Relaxed structures: Fm-3m CaS(100) on R-3m RbTmS2(10-11)

8 cells of CaS(100) on 4 of RbTmS2(10-11), with [01-1] along [01-1-1]; the film is strained by −1.2% and −4.1% in the plane and +1.1% along its normal. The learned potential PET-MAD placed the film on the substrate, for up to three pairs of terminations. DFT then relaxed up to 6 Å on each side of the interface, with the rest of the substrate held and the rest of the film rigid, and the same atoms of each slab alone.

The interface (56 Ca, 24 Rb, 104 S and 24 Tm atoms), relaxed in r2SCAN+rVV10:
208
Lattice="-1.9909 7.6913 0 -13.936 -7.6913 0 0 0 53.76" pbc="T T F"
Rb -11.97 -2.89 6.617
Rb -5.998 4.801 6.617
S -13.907 -0.579 7.61
S -5.944 -0.579 7.61
S -9.983 -0.641 7.654
S -2.019 -0.641 7.654
Tm -13.948 -6.984 8.727
Tm -7.975 0.707 8.727
Tm -11.935 0.763 8.766
Tm -3.972 0.763 8.766
S -11.961 -5.131 9.44
S -5.989 2.56 9.44
S -9.938 2.5 9.503
S -1.975 2.5 9.503
Rb -13.982 -2.689 10.174
Rb -9.908 -2.708 10.201
Rb -6.018 -2.689 10.174
Rb -3.935 4.984 10.201
S -11.956 -0.201 11.225
S -7.952 -0.197 11.216
S -3.992 -0.201 11.225
S -1.979 7.494 11.216
Tm -11.947 -6.158 12.064
Tm -9.951 1.514 12.073
Tm -5.974 1.534 12.064
Tm -1.988 1.514 12.073
S -13.936 -4.556 13.03
S -9.954 -4.556 13.03
S -7.963 3.135 13.03
S -3.982 3.135 13.03
Rb -11.945 -2.061 13.815
Rb -7.963 -2.061 13.815
Rb -3.982 -2.061 13.815
Rb -1.991 5.63 13.815
S -13.936 0.433 14.601
S -9.954 0.433 14.601
S -5.973 0.433 14.601
S -1.991 0.433 14.601
Tm -13.936 -5.649 15.52
Tm -11.945 2.042 15.52
Tm -7.963 2.042 15.52
Tm -3.982 2.042 15.52
S -11.945 -4.041 16.44
S -7.963 -4.041 16.44
S -5.973 3.65 16.44
S -1.991 3.651 16.44
Rb -13.936 -1.546 17.225
Rb -9.954 -1.546 17.225
Rb -5.973 -1.546 17.225
Rb -3.982 6.145 17.225
S -13.936 -6.743 18.01
S -11.945 0.949 18.01
S -7.963 0.949 18.01
S -3.982 0.949 18.01
Tm -11.945 -5.134 18.93
Tm -9.954 2.557 18.93
Tm -5.973 2.557 18.93
Tm -1.991 2.557 18.93
S -13.936 -3.526 19.849
S -9.954 -3.526 19.849
S -7.963 4.166 19.849
S -3.982 4.166 19.849
Rb -11.945 -1.031 20.634
Rb -7.963 -1.031 20.634
Rb -3.982 -1.031 20.634
Rb -1.991 6.661 20.634
S -11.945 -6.227 21.42
S -9.954 1.464 21.42
S -5.973 1.464 21.42
S -1.991 1.464 21.42
Tm -13.927 -4.64 22.328
Tm -9.948 -4.639 22.337
Tm -7.971 3.068 22.348
Tm -3.99 3.069 22.308
S -11.938 -2.976 23.249
S -7.971 -2.984 23.242
S -1.98 4.727 23.181
S -5.984 4.751 23.195
Rb -1.941 -0.472 24.109
Rb -14.001 -0.503 24.215
Rb -9.839 -0.479 24.246
Rb -6.057 -0.42 24.161
S -13.965 -5.697 24.813
S -11.908 1.985 24.838
S -4.004 2.067 24.809
S -7.953 2.088 24.907
Tm -11.953 -4.067 25.626
Tm -5.986 3.817 25.627
Tm -1.99 3.754 25.589
Tm -7.936 -3.924 25.701
S -5.973 -2.458 26.685
S -3.959 5.091 26.668
S -13.919 -2.786 26.813
S -10.008 -2.707 26.758
Rb -3.735 -0.006 27.12
Rb -11.988 -0.212 27.222
S -11.445 -5.58 29.62
Ca -6.359 -2.187 29.637
Ca -13.812 -4.018 29.673
Ca -10.075 -3.099 29.665
S -1.304 1.19 29.683
S -9.717 3.09 29.739
S -8.729 -0.681 29.865
S -4.969 0.244 29.92
S -5.982 4.044 29.894
S -12.427 -1.62 30.004
Ca -2.567 -1.303 30.02
Ca -14.852 -0.261 29.963
Ca -7.353 1.671 29.983
Ca -3.612 2.687 30.042
S -2.222 5.033 30.025
Ca -11.042 0.761 30.192
Ca -11.465 -5.499 32.716
S -13.807 -4.102 32.707
S -10.081 -3.137 32.703
S -6.346 -2.165 32.712
Ca -8.7 -0.753 32.726
Ca -1.247 1.216 32.72
Ca -9.705 3.166 32.726
Ca -12.443 -1.705 32.769
S -2.608 -1.199 32.783
S -14.811 -0.213 32.759
Ca -4.993 0.222 32.76
S -11.078 0.744 32.848
S -7.36 1.68 32.771
S -3.616 2.635 32.798
Ca -5.996 4.088 32.751
Ca -2.216 5.041 32.789
S -11.451 -5.527 35.617
Ca -13.815 -4.085 35.617
Ca -10.082 -3.123 35.617
Ca -6.349 -2.162 35.617
S -12.446 -1.681 35.617
Ca -2.616 -1.2 35.617
S -8.713 -0.72 35.617
Ca -14.81 -0.239 35.617
S -4.981 0.242 35.617
Ca -11.078 0.722 35.617
S -1.248 1.203 35.617
Ca -7.345 1.684 35.617
Ca -3.612 2.645 35.617
S -9.709 3.126 35.617
S -5.976 4.087 35.617
S -2.243 5.049 35.617
Ca -11.451 -5.527 38.489
S -13.815 -4.085 38.489
S -10.082 -3.123 38.489
S -6.349 -2.162 38.489
Ca -12.446 -1.681 38.489
S -2.616 -1.2 38.489
Ca -8.713 -0.72 38.489
S -14.81 -0.239 38.489
Ca -4.981 0.242 38.489
S -11.078 0.722 38.489
Ca -1.248 1.203 38.489
S -7.345 1.684 38.489
S -3.612 2.645 38.489
Ca -9.709 3.126 38.489
Ca -5.976 4.087 38.489
Ca -2.243 5.049 38.489
S -11.451 -5.527 41.362
Ca -13.815 -4.085 41.362
Ca -10.082 -3.123 41.362
Ca -6.349 -2.162 41.362
S -12.446 -1.681 41.362
Ca -2.616 -1.2 41.362
S -8.713 -0.72 41.362
Ca -14.81 -0.239 41.362
S -4.981 0.242 41.362
Ca -11.078 0.722 41.362
S -1.248 1.203 41.362
Ca -7.345 1.684 41.362
Ca -3.612 2.645 41.362
S -9.709 3.126 41.362
S -5.976 4.087 41.362
S -2.243 5.049 41.362
Ca -11.446 -5.527 44.241
S -13.811 -4.084 44.21
S -10.078 -3.123 44.21
S -6.346 -2.161 44.21
Ca -12.441 -1.681 44.241
S -2.613 -1.2 44.21
Ca -8.708 -0.72 44.241
S -14.807 -0.239 44.21
Ca -4.976 0.242 44.241
S -11.074 0.723 44.21
Ca -1.243 1.203 44.241
S -7.341 1.684 44.21
S -3.608 2.646 44.21
Ca -9.704 3.126 44.241
Ca -5.971 4.088 44.241
Ca -2.238 5.049 44.241
Ca -13.81 -4.088 47.03
Ca -10.078 -3.126 47.03
Ca -6.345 -2.165 47.03
Ca -2.612 -1.203 47.03
Ca -14.806 -0.242 47.03
Ca -11.073 0.72 47.03
Ca -7.34 1.681 47.03
Ca -3.607 2.642 47.03
S -11.446 -5.529 47.117
S -12.442 -1.683 47.117
S -8.709 -0.722 47.117
S -4.976 0.239 47.117
S -1.243 1.201 47.117
S -9.704 3.124 47.117
S -5.971 4.085 47.117
S -2.239 5.046 47.117

The strained slab of Fm-3m CaS(100) alone (56 Ca and 56 S atoms), relaxed in r2SCAN+rVV10:
112
Lattice="-1.9909 7.6913 0 -13.936 -7.6913 0 0 0 30.72" pbc="T T F"
S -11.447 -5.516 6.733
S -12.443 -1.671 6.733
S -8.71 -0.709 6.733
S -4.977 0.252 6.733
S -1.244 1.213 6.733
S -9.705 3.136 6.734
S -5.972 4.097 6.733
S -2.24 5.059 6.733
Ca -13.812 -4.074 6.829
Ca -10.079 -3.113 6.829
Ca -6.346 -2.152 6.829
Ca -2.613 -1.19 6.829
Ca -14.807 -0.229 6.829
Ca -11.074 0.733 6.83
Ca -7.341 1.694 6.829
Ca -3.608 2.655 6.829
Ca -11.449 -5.516 9.611
S -13.813 -4.073 9.633
S -10.08 -3.112 9.633
S -6.347 -2.151 9.633
Ca -12.444 -1.67 9.611
S -2.614 -1.189 9.633
Ca -8.711 -0.709 9.611
S -14.808 -0.228 9.633
Ca -4.978 0.253 9.611
S -11.075 0.734 9.633
Ca -1.246 1.214 9.611
S -7.342 1.695 9.633
S -3.61 2.657 9.633
Ca -9.707 3.137 9.611
Ca -5.974 4.099 9.611
Ca -2.241 5.06 9.611
S -11.45 -5.514 12.485
Ca -13.814 -4.072 12.485
Ca -10.081 -3.11 12.485
Ca -6.348 -2.149 12.485
S -12.445 -1.668 12.485
Ca -2.615 -1.188 12.485
S -8.712 -0.707 12.485
Ca -14.809 -0.226 12.485
S -4.979 0.255 12.485
Ca -11.076 0.735 12.485
S -1.246 1.216 12.485
Ca -7.343 1.697 12.485
Ca -3.611 2.658 12.485
S -9.707 3.139 12.485
S -5.975 4.1 12.485
S -2.242 5.062 12.485
Ca -11.45 -5.514 15.358
S -13.814 -4.072 15.358
S -10.081 -3.11 15.358
S -6.348 -2.149 15.358
Ca -12.445 -1.668 15.358
S -2.615 -1.188 15.358
Ca -8.712 -0.707 15.358
S -14.809 -0.226 15.358
Ca -4.979 0.255 15.358
S -11.076 0.735 15.358
Ca -1.246 1.216 15.358
S -7.343 1.697 15.358
S -3.611 2.658 15.358
Ca -9.707 3.139 15.358
Ca -5.975 4.1 15.358
Ca -2.242 5.062 15.358
S -11.45 -5.514 18.231
Ca -13.814 -4.072 18.231
Ca -10.081 -3.11 18.231
Ca -6.348 -2.149 18.231
S -12.445 -1.668 18.231
Ca -2.615 -1.188 18.231
S -8.712 -0.707 18.231
Ca -14.809 -0.226 18.231
S -4.979 0.255 18.231
Ca -11.076 0.735 18.231
S -1.246 1.216 18.231
Ca -7.343 1.697 18.231
Ca -3.611 2.658 18.231
S -9.707 3.139 18.231
S -5.975 4.1 18.231
S -2.242 5.062 18.231
Ca -11.444 -5.514 21.109
S -13.81 -4.071 21.078
S -10.077 -3.11 21.078
S -6.344 -2.149 21.078
Ca -12.44 -1.668 21.109
S -2.611 -1.187 21.078
Ca -8.707 -0.707 21.109
S -14.805 -0.226 21.078
Ca -4.974 0.255 21.109
S -11.072 0.736 21.078
Ca -1.241 1.216 21.109
S -7.34 1.697 21.078
S -3.607 2.658 21.078
Ca -9.703 3.139 21.109
Ca -5.97 4.1 21.109
Ca -2.237 5.062 21.109
Ca -13.809 -4.075 23.898
Ca -10.076 -3.113 23.898
Ca -6.343 -2.152 23.898
Ca -2.611 -1.191 23.898
Ca -14.805 -0.229 23.898
Ca -11.072 0.732 23.898
Ca -7.339 1.694 23.898
Ca -3.606 2.655 23.898
S -11.445 -5.516 23.985
S -12.44 -1.671 23.985
S -8.707 -0.709 23.985
S -4.975 0.252 23.985
S -1.242 1.214 23.985
S -9.703 3.136 23.985
S -5.97 4.098 23.985
S -2.237 5.059 23.985
